Relaxed structures from a DFT study of HNEtMe adsorbed on fluorinated α-Al2O3(0001), with 15.3 bridging F per nm²

They can include metastable forms and reference structures, such as a clean host or a free molecule. Learned potentials proposed many of the starting structures, and made any amorphous part.

A slab (Al42C3F42H9NO42), relaxed in r2SCAN+rVV10 with the first 28 atoms held:
139
Lattice="12.5758 0 0 -6.2879 10.891 0 0 0 27" pbc="T T F"
F 10.91 0.639 5
F 1.387 1.123 5.001
F 3.873 1.349 5.001
F 6.419 2.195 5.001
F 9.472 2.679 5
F -0.618 2.905 5
F 1.928 3.751 5
F 4.981 4.235 5
F 7.466 4.461 5
F -2.563 5.307 5
F 0.489 5.791 5
F 2.975 6.017 5
F 5.521 6.863 5
F -4.002 7.347 5
F -1.516 7.573 5
F 1.03 8.419 5.001
F 4.082 8.903 5
F 6.568 9.129 5
F -3.462 9.975 5
F -0.409 10.459 5
F 2.077 10.684 5
Al 5.391 1.038 5.824
Al 0.899 2.593 5.824
Al 8.984 4.149 5.824
Al 4.492 5.705 5.824
Al 0.001 7.261 5.824
Al -4.49 8.817 5.824
Al 3.594 10.373 5.824
Al 2.696 0.519 6.152
Al 10.78 2.075 6.152
Al 6.289 3.632 6.153
Al 1.797 5.186 6.152
Al -2.695 6.742 6.153
Al 5.392 8.297 6.153
Al 0.899 9.854 6.152
O 4.28 0.076 7.066
O 6.778 0.555 7.066
O 9.604 0.924 7.066
O -0.212 1.632 7.065
O 2.287 2.112 7.066
O 5.113 2.479 7.065
O 7.872 3.188 7.066
O 10.371 3.667 7.064
O 0.622 4.036 7.065
O 3.381 4.744 7.065
O 5.88 5.224 7.069
O 8.706 5.591 7.069
O -1.109 6.3 7.065
O 1.389 6.78 7.066
O 4.215 7.148 7.066
O 6.975 7.855 7.068
O -3.102 8.335 7.066
O -0.275 8.704 7.066
O 2.483 9.412 7.066
O 4.981 9.892 7.065
O -4.766 10.26 7.064
Al 0.001 -0.001 7.878
Al 8.084 1.557 7.879
Al 3.594 3.113 7.879
Al -0.899 4.667 7.878
Al 7.187 6.224 7.9
Al 2.697 7.78 7.879
Al -1.796 9.335 7.88
Al 5.389 1.036 8.425
Al 0.899 2.593 8.425
Al 8.981 4.152 8.426
Al 4.495 5.705 8.426
Al 0.003 7.26 8.424
Al -4.492 8.814 8.426
Al 3.593 10.375 8.424
O 8.361 0.113 9.243
O 11.186 0.486 9.241
O 1.112 0.962 9.242
O 3.868 1.665 9.241
O 6.696 2.037 9.24
O 9.196 2.518 9.242
O -0.62 3.224 9.242
O 2.205 3.594 9.242
O 4.701 4.068 9.236
O 7.464 4.781 9.248
O -2.279 5.149 9.235
O 0.218 5.629 9.241
O 2.974 6.336 9.242
O 5.798 6.703 9.246
O 8.298 7.185 9.245
O -1.518 7.893 9.24
O 1.308 8.261 9.243
O 3.806 8.741 9.239
O 6.562 9.455 9.233
O -3.185 9.816 9.242
O -0.685 10.296 9.243
Al 5.391 8.301 10.149
Al 2.694 0.517 10.161
Al 10.779 2.077 10.161
Al 6.285 3.63 10.155
Al 1.8 5.186 10.162
Al -2.692 6.741 10.151
Al 0.899 9.853 10.162
Al -0.002 0.002 10.472
Al 8.084 1.556 10.474
Al 3.593 3.108 10.473
Al -0.894 4.669 10.472
Al 7.187 6.223 10.522
Al 2.698 7.779 10.474
Al -1.797 9.334 10.475
F 7.057 0.4 11.312
F 9.598 1.248 11.313
F -0.487 1.47 11.311
F 2.564 1.955 11.311
F 5.106 2.789 11.306
F 7.594 3.022 11.31
F -1.925 3.516 11.31
F 0.618 4.355 11.311
F 3.11 4.577 11.311
F 6.13 5.057 11.297
F 8.729 5.891 11.288
F -1.376 6.139 11.306
F 1.672 6.624 11.313
F 4.214 7.47 11.311
F 6.71 7.73 11.28
F -2.823 8.177 11.312
F -0.282 9.022 11.312
F 2.21 9.246 11.312
F 5.253 9.742 11.305
F -4.777 10.576 11.311
F -2.285 10.8 11.313
H 8.816 4.253 13.194
H 7.499 8.43 13.742
N 7.236 6.361 13.841
H 5.819 7.904 13.817
H -3.284 6.619 13.885
C 8.839 4.543 14.243
H 6.549 5.696 14.183
C 6.82 7.708 14.202
C 8.537 6.019 14.406
H 9.824 4.302 14.646
H 8.105 3.935 14.779
H 6.822 7.889 15.288
H 8.6 6.296 15.473

A slab (Al42C3F42H9NO42), relaxed in r2SCAN+rVV10 with the first 28 atoms held:
139
Lattice="12.5758 0 0 -6.2879 10.891 0 0 0 27" pbc="T T F"
F 10.91 0.639 5
F 1.387 1.123 5.001
F 3.873 1.349 5.001
F 6.419 2.195 5.001
F 9.472 2.679 5
F -0.618 2.905 5
F 1.928 3.751 5
F 4.981 4.235 5
F 7.466 4.461 5
F -2.563 5.307 5
F 0.489 5.791 5
F 2.975 6.017 5
F 5.521 6.863 5
F -4.002 7.347 5
F -1.516 7.573 5
F 1.03 8.419 5.001
F 4.082 8.903 5
F 6.568 9.129 5
F -3.462 9.975 5
F -0.409 10.459 5
F 2.077 10.684 5
Al 5.391 1.038 5.824
Al 0.899 2.593 5.824
Al 8.984 4.149 5.824
Al 4.492 5.705 5.824
Al 0.001 7.261 5.824
Al -4.49 8.817 5.824
Al 3.594 10.373 5.824
Al 2.696 0.52 6.154
Al 10.78 2.075 6.152
Al 6.287 3.63 6.153
Al 1.799 5.185 6.153
Al -2.694 6.742 6.152
Al 5.39 8.298 6.151
Al 0.899 9.854 6.152
O 4.28 0.076 7.066
O 6.779 0.555 7.064
O 9.605 0.924 7.065
O -0.213 1.633 7.064
O 2.287 2.113 7.069
O 5.113 2.48 7.068
O 7.874 3.188 7.065
O 10.372 3.668 7.065
O 0.622 4.036 7.066
O 3.382 4.743 7.068
O 5.88 5.224 7.066
O 8.707 5.592 7.065
O -1.11 6.3 7.066
O 1.388 6.78 7.065
O 4.216 7.148 7.065
O 6.975 7.855 7.066
O -3.103 8.335 7.066
O -0.277 8.704 7.066
O 2.483 9.412 7.066
O 4.982 9.891 7.065
O -4.768 10.258 7.065
Al 0.001 0.001 7.878
Al 8.085 1.556 7.878
Al 3.594 3.112 7.899
Al -0.896 4.668 7.879
Al 7.187 6.223 7.879
Al 2.696 7.779 7.879
Al -1.796 9.336 7.879
Al 5.389 1.04 8.425
Al 0.902 2.594 8.426
Al 8.986 4.149 8.424
Al 4.49 5.703 8.426
Al 0.001 7.262 8.425
Al -4.492 8.815 8.424
Al 3.594 10.372 8.425
O 8.363 0.112 9.242
O 11.187 0.481 9.242
O 1.108 0.955 9.234
O 3.871 1.669 9.244
O 6.704 2.037 9.234
O 9.201 2.517 9.241
O -0.62 3.224 9.242
O 2.206 3.594 9.248
O 4.703 4.075 9.246
O 7.465 4.781 9.239
O -2.286 5.15 9.242
O 0.214 5.63 9.24
O 2.97 6.341 9.238
O 5.798 6.704 9.242
O 8.298 7.184 9.242
O -1.519 7.892 9.243
O 1.306 8.265 9.241
O 3.807 8.741 9.242
O 6.563 9.444 9.241
O -3.184 9.816 9.24
O -0.685 10.298 9.243
Al 2.693 0.517 10.15
Al 10.782 2.075 10.161
Al 6.291 3.629 10.15
Al 1.799 5.188 10.157
Al -2.695 6.743 10.162
Al 5.389 8.296 10.162
Al 0.898 9.856 10.162
Al 8.088 1.557 10.473
Al 3.593 3.11 10.518
Al -0.897 4.669 10.474
Al 7.185 6.221 10.475
Al 2.693 7.781 10.473
Al -1.797 9.337 10.475
Al 6.288 10.887 10.472
F 7.057 0.405 11.311
F 9.601 1.244 11.311
F -0.483 1.466 11.31
F 2.532 1.943 11.284
F 5.135 2.774 11.281
F 7.607 3.028 11.305
F -1.921 3.512 11.313
F 0.617 4.359 11.31
F 3.11 4.603 11.303
F 6.16 5.063 11.311
F 8.7 5.911 11.312
F -1.384 6.136 11.311
F 1.661 6.629 11.307
F 4.207 7.466 11.311
F 6.698 7.688 11.313
F -2.824 8.181 11.312
F -0.283 9.027 11.314
F 2.208 9.249 11.312
F 5.26 9.735 11.312
F -4.774 10.569 11.306
F -2.286 10.804 11.312
H 1.077 2.714 13.204
H 5.281 1.503 13.645
H 2.801 0.984 13.793
N 3.701 2.85 13.872
H 5.771 3.183 13.855
C 5.058 2.426 14.186
C 1.302 2.467 14.241
H 3.529 3.758 14.29
C 2.705 1.909 14.374
H 0.563 1.746 14.592
H 1.187 3.376 14.838
H 5.218 2.235 15.258
H 2.9 1.637 15.427

A slab (Al42C3F42H9NO42), relaxed in r2SCAN+rVV10 with the first 28 atoms held:
139
Lattice="12.5758 0 0 -6.2879 10.891 0 0 0 27" pbc="T T F"
F 10.91 0.639 5
F 1.387 1.123 5.001
F 3.873 1.349 5.001
F 6.419 2.195 5.001
F 9.472 2.679 5
F -0.618 2.905 5
F 1.928 3.751 5
F 4.981 4.235 5
F 7.466 4.461 5
F -2.563 5.307 5
F 0.489 5.791 5
F 2.975 6.017 5
F 5.521 6.863 5
F -4.002 7.347 5
F -1.516 7.573 5
F 1.03 8.419 5.001
F 4.082 8.903 5
F 6.568 9.129 5
F -3.462 9.975 5
F -0.409 10.459 5
F 2.077 10.684 5
Al 5.391 1.038 5.824
Al 0.899 2.593 5.824
Al 8.984 4.149 5.824
Al 4.492 5.705 5.824
Al 0.001 7.261 5.824
Al -4.49 8.817 5.824
Al 3.594 10.373 5.824
Al 2.696 0.52 6.154
Al 10.78 2.075 6.152
Al 6.287 3.63 6.153
Al 1.799 5.185 6.153
Al -2.694 6.742 6.151
Al 5.39 8.298 6.151
Al 0.899 9.854 6.152
O 4.28 0.076 7.066
O 6.779 0.555 7.064
O 9.605 0.924 7.065
O -0.213 1.633 7.064
O 2.287 2.113 7.069
O 5.113 2.48 7.069
O 7.874 3.188 7.064
O 10.372 3.668 7.066
O 0.623 4.036 7.066
O 3.382 4.743 7.069
O 5.88 5.223 7.066
O 8.708 5.592 7.065
O -1.11 6.3 7.066
O 1.388 6.78 7.065
O 4.216 7.148 7.065
O 6.975 7.855 7.065
O -3.103 8.335 7.065
O -0.277 8.704 7.066
O 2.483 9.412 7.066
O 4.981 9.891 7.065
O -4.768 10.258 7.065
Al 0.001 0.001 7.878
Al 8.085 1.556 7.878
Al 3.594 3.112 7.901
Al -0.896 4.668 7.88
Al 7.187 6.222 7.878
Al 2.696 7.779 7.879
Al -1.796 9.336 7.879
Al 5.389 1.04 8.426
Al 0.903 2.594 8.426
Al 8.987 4.149 8.424
Al 4.491 5.702 8.426
Al 0.001 7.262 8.425
Al -4.492 8.815 8.424
Al 3.594 10.372 8.425
O 8.363 0.112 9.242
O 11.188 0.481 9.242
O 1.108 0.955 9.233
O 3.872 1.669 9.246
O 6.705 2.037 9.234
O 9.201 2.517 9.241
O -0.619 3.224 9.242
O 2.207 3.593 9.249
O 4.704 4.074 9.248
O 7.466 4.781 9.237
O -2.284 5.15 9.242
O 0.214 5.629 9.24
O 2.97 6.341 9.237
O 5.799 6.705 9.241
O 8.299 7.184 9.242
O -1.519 7.892 9.243
O 1.306 8.265 9.241
O 3.807 8.741 9.242
O 6.563 9.444 9.239
O -3.184 9.815 9.238
O -0.684 10.297 9.242
Al 2.693 0.517 10.149
Al 6.291 3.629 10.149
Al 10.783 2.074 10.162
Al 1.799 5.187 10.157
Al -2.693 6.742 10.162
Al 5.389 8.296 10.161
Al 0.899 9.856 10.162
Al 8.089 1.557 10.472
Al 3.594 3.109 10.525
Al -0.895 4.668 10.475
Al 7.188 6.223 10.472
Al 2.693 7.781 10.473
Al -1.796 9.337 10.474
Al 6.288 10.887 10.471
F 7.058 0.406 11.311
F 9.602 1.243 11.311
F -0.482 1.464 11.31
F 2.529 1.943 11.287
F 5.138 2.772 11.287
F 7.608 3.028 11.305
F -1.921 3.512 11.313
F 0.619 4.358 11.313
F 3.113 4.608 11.3
F 6.16 5.065 11.304
F 8.701 5.91 11.311
F -1.384 6.135 11.312
F 1.662 6.63 11.307
F 4.207 7.465 11.312
F 6.698 7.687 11.312
F -2.823 8.181 11.312
F -0.283 9.027 11.314
F 2.209 9.249 11.311
F 5.26 9.733 11.31
F -4.773 10.564 11.301
F -2.285 10.805 11.309
H 2.576 0.672 13.469
H 5.682 3.86 13.61
H 4.987 1.398 13.717
H 4.396 5.065 13.668
N 3.765 3.071 13.836
C 4.74 4.121 14.094
H 2.881 3.325 14.265
C 3.045 0.799 14.443
C 4.196 1.784 14.372
H -2.896 10.715 14.786
H 2.282 1.145 15.146
H 4.948 4.27 15.165
H 4.646 1.894 15.374

A slab (Al42C3F42H9NO42), relaxed in r2SCAN+rVV10 with the first 28 atoms held:
139
Lattice="12.5758 0 0 -6.2879 10.891 0 0 0 27" pbc="T T F"
F 10.91 0.639 5
F 1.387 1.123 5.001
F 3.873 1.349 5.001
F 6.419 2.195 5.001
F 9.472 2.679 5
F -0.618 2.905 5
F 1.928 3.751 5
F 4.981 4.235 5
F 7.466 4.461 5
F -2.563 5.307 5
F 0.489 5.791 5
F 2.975 6.017 5
F 5.521 6.863 5
F -4.002 7.347 5
F -1.516 7.573 5
F 1.03 8.419 5.001
F 4.082 8.903 5
F 6.568 9.129 5
F -3.462 9.975 5
F -0.409 10.459 5
F 2.077 10.684 5
Al 5.391 1.038 5.824
Al 0.899 2.593 5.824
Al 8.984 4.149 5.824
Al 4.492 5.705 5.824
Al 0.001 7.261 5.824
Al -4.49 8.817 5.824
Al 3.594 10.373 5.824
Al 2.696 0.521 6.154
Al 10.78 2.075 6.151
Al 6.286 3.63 6.154
Al 1.8 5.185 6.153
Al -2.694 6.742 6.151
Al 5.39 8.298 6.151
Al 0.899 9.854 6.152
O 4.279 0.077 7.066
O 6.778 0.555 7.064
O 9.605 0.924 7.065
O -0.213 1.633 7.064
O 2.288 2.113 7.071
O 5.112 2.48 7.071
O 7.875 3.188 7.064
O 10.372 3.669 7.065
O 0.623 4.036 7.066
O 3.382 4.743 7.071
O 5.88 5.223 7.066
O 8.708 5.592 7.065
O -1.111 6.301 7.065
O 1.387 6.781 7.064
O 4.217 7.148 7.064
O 6.975 7.854 7.065
O -3.103 8.334 7.065
O -0.278 8.704 7.065
O 2.484 9.412 7.065
O 4.981 9.892 7.065
O -4.768 10.258 7.064
Al 0.001 0.001 7.877
Al 8.084 1.556 7.877
Al 3.594 3.112 7.912
Al -0.896 4.668 7.878
Al 7.187 6.222 7.878
Al 2.697 7.779 7.877
Al -1.797 9.336 7.878
Al 5.388 1.041 8.427
Al 0.904 2.594 8.427
Al 8.987 4.148 8.423
Al 4.49 5.701 8.427
Al 0 7.264 8.423
Al -4.493 8.814 8.423
Al 3.594 10.373 8.424
O 8.363 0.112 9.242
O 11.187 0.481 9.242
O 1.106 0.953 9.231
O 6.707 2.037 9.231
O 9.203 2.517 9.24
O -0.619 3.224 9.242
O 7.466 4.781 9.238
O -2.285 5.15 9.243
O 0.212 5.631 9.237
O 2.968 6.346 9.231
O 5.797 6.703 9.243
O 8.298 7.184 9.243
O -1.52 7.892 9.243
O 1.304 8.267 9.24
O 3.807 8.742 9.242
O 6.562 9.442 9.24
O -3.185 9.815 9.237
O -0.685 10.298 9.242
O 3.872 1.67 9.252
O 2.206 3.592 9.252
O 4.704 4.074 9.252
Al 2.691 0.516 10.146
Al 6.293 3.628 10.146
Al 1.798 5.192 10.145
Al 10.784 2.074 10.161
Al -2.694 6.742 10.162
Al 5.388 8.295 10.161
Al 0.897 9.858 10.16
Al 8.091 1.558 10.47
Al -0.895 4.668 10.473
Al 7.186 6.221 10.474
Al 2.691 7.784 10.47
Al -1.797 9.337 10.473
Al 6.288 10.885 10.471
Al 3.593 3.112 10.551
F 7.058 0.408 11.311
F 9.604 1.243 11.311
F -0.481 1.464 11.311
F 2.512 1.937 11.281
F 5.152 2.763 11.282
F 7.614 3.03 11.301
F -1.918 3.511 11.314
F 0.622 4.36 11.308
F 3.12 4.638 11.279
F 6.162 5.061 11.312
F 8.7 5.911 11.312
F -1.383 6.135 11.312
F 1.655 6.634 11.302
F 4.204 7.465 11.31
F 6.696 7.686 11.314
F -2.823 8.181 11.312
F -0.284 9.029 11.314
F 2.207 9.251 11.311
F 5.259 9.733 11.311
F -4.775 10.563 11.302
F -2.289 10.804 11.308
H 4.923 1.491 13.587
N 3.589 3.1 13.61
H 1.54 2.849 13.731
H 2.082 4.515 13.665
H 3.226 1.056 13.779
H 4.3 3.779 13.862
C 3.99 1.778 14.074
C 2.293 3.543 14.119
H 4.131 1.697 15.16
C 2.167 3.651 15.635
H 1.187 4.047 15.908
H 2.925 4.326 16.042
H 2.279 2.683 16.124
